Relaxed structures: Sr2Au5Al5

In Sr2Au5Al5, one Al atom in 10 (next to 3 Al and 5 Au) was replaced by Ga, In or Hg. All runs used one cell of 24 atoms, in which the atoms and the lattice relaxed.

Sr2Au5Al5 (Pmmm), relaxed in r2SCAN:
{"group": "Pmmm", "cell": {"a": 4.343, "b": 5.562, "c": 9.957}, "sites": [["Al", "1f", 0.5, 0.5, 0], ["Al", "4v", 0.5, 0.253, 0.2557], ["Au", "1d", 0.5, 0, 0.5], ["Au", "2q", 0, 0, 0.3145], ["Au", "2r", 0, 0.5, 0.1659], ["Sr", "1a", 0, 0, 0], ["Sr", "1g", 0, 0.5, 0.5]]}

Sr2Au5Al5 (Pmmm), relaxed in PBEsol:
{"group": "Pmmm", "cell": {"a": 4.321, "b": 5.535, "c": 9.865}, "sites": [["Al", "1f", 0.5, 0.5, 0], ["Al", "4v", 0.5, 0.2531, 0.2572], ["Au", "1d", 0.5, 0, 0.5], ["Au", "2q", 0, 0, 0.3156], ["Au", "2r", 0, 0.5, 0.1657], ["Sr", "1a", 0, 0, 0], ["Sr", "1g", 0, 0.5, 0.5]]}

Sr2Au5Al5 (Pmmm), relaxed in HSE06:
{"group": "Pmmm", "cell": {"a": 4.355, "b": 5.559, "c": 9.977}, "sites": [["Al", "1f", 0.5, 0.5, 0], ["Al", "4v", 0.5, 0.2534, 0.256], ["Au", "1d", 0.5, 0, 0.5], ["Au", "2q", 0, 0, 0.315], ["Au", "2r", 0, 0.5, 0.1658], ["Sr", "1a", 0, 0, 0], ["Sr", "1g", 0, 0.5, 0.5]]}

Ga substituting for Al (next to 3 Al and 5 Au) in Sr2Au5Al5 (Pmmm), 1 in 10, relaxed in r2SCAN:
24
Lattice="-4.3504 5.5565 -0.0128 -4.3504 -5.5565 0.0128 4.3504 -0.023 9.9546" pbc="T T T"
Sr -4.341 -5.537 0.019
Al -2.175 -2.773 0.011
Sr -4.36 0.02 0.006
Au -4.407 -2.737 1.631
Au -4.293 2.819 1.618
Ga -2.175 -4.127 2.532
Al -2.175 -1.425 2.532
Al -2.175 1.399 2.542
Al -2.175 4.174 2.577
Au -4.326 -0.023 3.142
Au -0.024 -0.023 3.142
Sr -4.322 -2.812 4.973
Sr -0.028 -2.812 4.973
Au -2.175 0.012 4.994
Au -2.175 5.402 4.979
Au -4.351 -0.01 6.831
Au 0.001 -0.01 6.831
Al -2.175 -4.172 7.442
Al -2.175 -1.429 7.408
Al -2.175 1.383 7.417
Al -2.175 4.134 7.385
Au 0.013 -2.78 8.305
Au -0.013 2.777 8.292
Al 2.175 2.742 9.932

Ga substituting for Al (next to 3 Al and 5 Au) in Sr2Au5Al5 (Pmmm), 1 in 10, relaxed in PBEsol:
24
Lattice="-4.3281 5.5297 -0.01 -4.3281 -5.5297 0.01 4.3281 -0.0181 9.8597" pbc="T T T"
Sr -4.319 -5.516 0.015
Al -2.164 -2.76 0.013
Sr -4.337 0.014 0.005
Au -4.374 -2.736 1.613
Au -4.282 2.794 1.603
Al -2.164 -1.417 2.527
Al -2.164 1.397 2.535
Ga -2.164 -4.1 2.557
Al -2.164 4.151 2.554
Au -4.308 -0.023 3.118
Au -0.021 -0.023 3.118
Sr -4.306 -2.791 4.925
Sr -0.022 -2.791 4.925
Au -2.164 0.012 4.942
Au -2.164 5.422 4.931
Au -4.328 -0.011 6.753
Au 0 -0.011 6.753
Al -2.164 -4.147 7.339
Al -2.164 -1.42 7.32
Al -2.164 1.381 7.333
Al -2.164 4.116 7.305
Au 0.01 -2.77 8.228
Au -0.01 2.76 8.218
Al 2.164 2.739 9.839

Ga substituting for Al (next to 3 Al and 5 Au) in Sr2Au5Al5 (Pmmm), 1 in 10, relaxed in HSE06:
24
Lattice="-4.3611 5.5603 -0.0098 -4.3611 -5.5603 0.0098 4.3611 -0.0176 9.9752" pbc="T T T"
Sr -4.351 -5.543 0.014
Al -2.181 -2.774 0.008
Sr -4.371 0.017 0.005
Au -4.412 -2.745 1.631
Au -4.31 2.815 1.621
Al -2.181 -1.427 2.538
Ga -2.181 -4.125 2.561
Al -2.181 1.406 2.558
Al -2.181 4.17 2.59
Au -4.336 -0.026 3.149
Au -0.025 -0.026 3.149
Sr -4.335 -2.808 4.984
Sr -0.026 -2.808 4.984
Au -2.181 0.011 5.003
Au -2.181 5.441 4.989
Au -4.362 -0.008 6.839
Au 0.001 -0.008 6.839
Al -2.181 -4.165 7.443
Al -2.181 -1.429 7.415
Al -2.181 1.391 7.432
Al -2.181 4.137 7.387
Au 0.012 -2.778 8.325
Au -0.012 2.782 8.315
Al 2.181 2.746 9.956

In substituting for Al (next to 3 Al and 5 Au) in Sr2Au5Al5 (Pmmm), 1 in 10, relaxed in r2SCAN:
24
Lattice="-4.3683 5.618 -0.0301 -4.3683 -5.618 0.0301 4.3683 -0.0544 9.978" pbc="T T T"
Sr -4.37 -5.58 0.032
Sr -4.367 0.038 0.002
Au -4.469 -2.739 1.603
Au -4.268 2.879 1.573
Al -2.184 -1.393 2.459
In -2.184 -4.192 2.557
Al -2.184 1.397 2.557
Al -2.184 4.151 2.628
Au -4.302 -0.111 3.188
Au -0.067 -0.111 3.188
Au -2.184 0.065 5.045
Sr -4.382 2.748 4.98
Sr 0.014 2.748 4.98
Au -2.184 5.398 4.997
Au -4.371 -0.036 6.858
Au 0.003 -0.036 6.858
Al -2.184 -1.462 7.431
Al -2.184 1.376 7.438
Al -2.184 4.161 7.385
Al -2.184 -4.233 7.456
Au 0.01 -2.828 8.325
Au -0.01 2.79 8.295
Al 2.184 -2.803 9.949
Al -2.184 -2.878 9.954

In substituting for Al (next to 3 Al and 5 Au) in Sr2Au5Al5 (Pmmm), 1 in 10, relaxed in PBEsol:
24
Lattice="-4.3471 5.5905 -0.0342 -4.3471 -5.5905 0.0342 4.3471 -0.0619 9.8784" pbc="T T T"
Sr -4.351 -5.551 0.037
Sr -4.343 0.039 0.003
Au -4.438 -2.721 1.589
Au -4.257 2.87 1.555
In -2.174 -4.174 2.537
Al -2.174 -1.388 2.47
Al -2.174 1.391 2.537
Al -2.174 4.126 2.607
Au -4.29 -0.109 3.169
Au -0.057 -0.109 3.169
Sr -4.357 2.728 4.927
Sr 0.01 2.728 4.927
Au -2.174 5.402 4.946
Au -2.174 0.025 4.985
Au -4.346 -0.044 6.778
Au -0.002 -0.044 6.778
Al -2.174 -1.466 7.335
Al -2.174 1.367 7.348
Al -2.174 4.131 7.299
Al -2.174 -4.221 7.362
Au 0.006 -2.823 8.25
Au -0.006 2.768 8.216
Al -2.174 -2.875 9.859
Al 2.174 -2.792 9.858

In substituting for Al (next to 3 Al and 5 Au) in Sr2Au5Al5 (Pmmm), 1 in 10, relaxed in HSE06:
24
Lattice="-4.3814 5.6172 -0.0318 -4.3814 -5.6172 0.0318 4.3814 -0.0574 9.9938" pbc="T T T"
Sr -4.385 -5.579 0.033
Sr -4.377 0.039 0.001
Au -4.477 -2.733 1.608
Au -4.286 2.884 1.577
Al -2.191 -1.391 2.472
In -2.191 -4.192 2.558
Al -2.191 1.4 2.563
Al -2.191 4.142 2.647
Au -4.319 -0.108 3.193
Au -0.063 -0.108 3.193
Au -2.191 0.026 5.047
Sr -4.394 2.745 4.989
Sr 0.013 2.745 4.989
Au -2.191 5.432 5.005
Au -4.38 -0.04 6.866
Au -0.001 -0.04 6.866
Al -2.191 -1.47 7.435
Al -2.191 1.379 7.444
Al -2.191 4.151 7.379
Al -2.191 -4.234 7.463
Au 0.008 -2.829 8.345
Au -0.008 2.788 8.314
Al 2.191 2.726 9.943
Al 2.191 -2.804 9.966

Hg substituting for Al (next to 3 Al and 5 Au) in Sr2Au5Al5 (Pmmm), 1 in 10, relaxed in r2SCAN:
24
Lattice="-4.3746 5.5988 -0.0479 -4.3746 -5.5988 0.0479 4.3746 -0.0866 9.9764" pbc="T T T"
Sr -4.37 0.055 0.008
Sr -4.379 -5.544 0.055
Au -4.5 -2.699 1.607
Au -4.249 2.9 1.559
Al -2.187 -1.408 2.449
Hg -2.187 -4.183 2.495
Al -2.187 1.391 2.541
Al -2.187 4.168 2.623
Au -4.294 -0.131 3.207
Au -0.081 -0.131 3.207
Sr -4.401 2.696 4.959
Sr 0.026 2.696 4.959
Au -2.187 5.325 4.986
Au -2.187 0.007 5.059
Au -4.38 -0.061 6.853
Au 0.005 -0.061 6.853
Al -2.187 -1.486 7.437
Al -2.187 4.123 7.387
Al -2.187 -4.248 7.483
Al -2.187 1.34 7.455
Au 0.012 -2.839 8.333
Au -0.012 2.76 8.285
Al -2.187 -2.893 9.956
Al 2.187 -2.816 9.961

Hg substituting for Al (next to 3 Al and 5 Au) in Sr2Au5Al5 (Pmmm), 1 in 10, relaxed in PBEsol:
24
Lattice="-4.3504 5.5708 -0.0478 -4.3504 -5.5708 0.0478 4.3504 -0.0869 9.8776" pbc="T T T"
Sr -4.341 0.053 0.008
Sr -4.36 -5.517 0.056
Au -4.238 2.883 1.549
Au -4.463 -2.688 1.597
Hg -2.175 -4.169 2.467
Al -2.175 -1.405 2.462
Al -2.175 1.386 2.528
Al -2.175 4.148 2.592
Au -4.281 -0.122 3.186
Au -0.069 -0.122 3.186
Sr -4.373 2.684 4.909
Sr 0.022 2.684 4.909
Au -2.175 5.339 4.934
Au -2.175 -0.015 4.998
Au -4.352 -0.064 6.773
Au 0.002 -0.064 6.773
Al -2.175 -1.483 7.344
Al -2.175 4.098 7.301
Al -2.175 -4.229 7.388
Al -2.175 1.335 7.367
Au -0.009 2.744 8.209
Au 0.009 -2.827 8.257
Al -2.175 -2.88 9.863
Al 2.175 -2.812 9.874

Hg substituting for Al (next to 3 Al and 5 Au) in Sr2Au5Al5 (Pmmm), 1 in 10, relaxed in HSE06:
24
Lattice="-4.3867 5.601 -0.0513 -4.3867 -5.601 0.0513 4.3867 -0.0927 9.9924" pbc="T T T"
Sr -4.376 0.055 0.005
Sr -4.397 -5.546 0.056
Au -4.501 -2.699 1.614
Au -4.273 2.902 1.563
Hg -2.193 -4.19 2.502
Al -2.193 -1.402 2.458
Al -2.193 1.396 2.547
Al -2.193 4.155 2.635
Au -4.313 -0.129 3.211
Au -0.074 -0.129 3.211
Sr -4.408 2.694 4.968
Sr 0.022 2.694 4.968
Au -2.193 5.354 4.992
Au -2.193 -0.031 5.058
Au -4.388 -0.066 6.859
Au 0.001 -0.066 6.859
Al -2.193 -1.499 7.438
Al -2.193 4.118 7.387
Al -2.193 -4.253 7.496
Al -2.193 1.338 7.465
Au -0.009 2.757 8.303
Au 0.009 -2.844 8.355
Al -2.193 -2.905 9.981
Al 2.193 -2.818 9.979
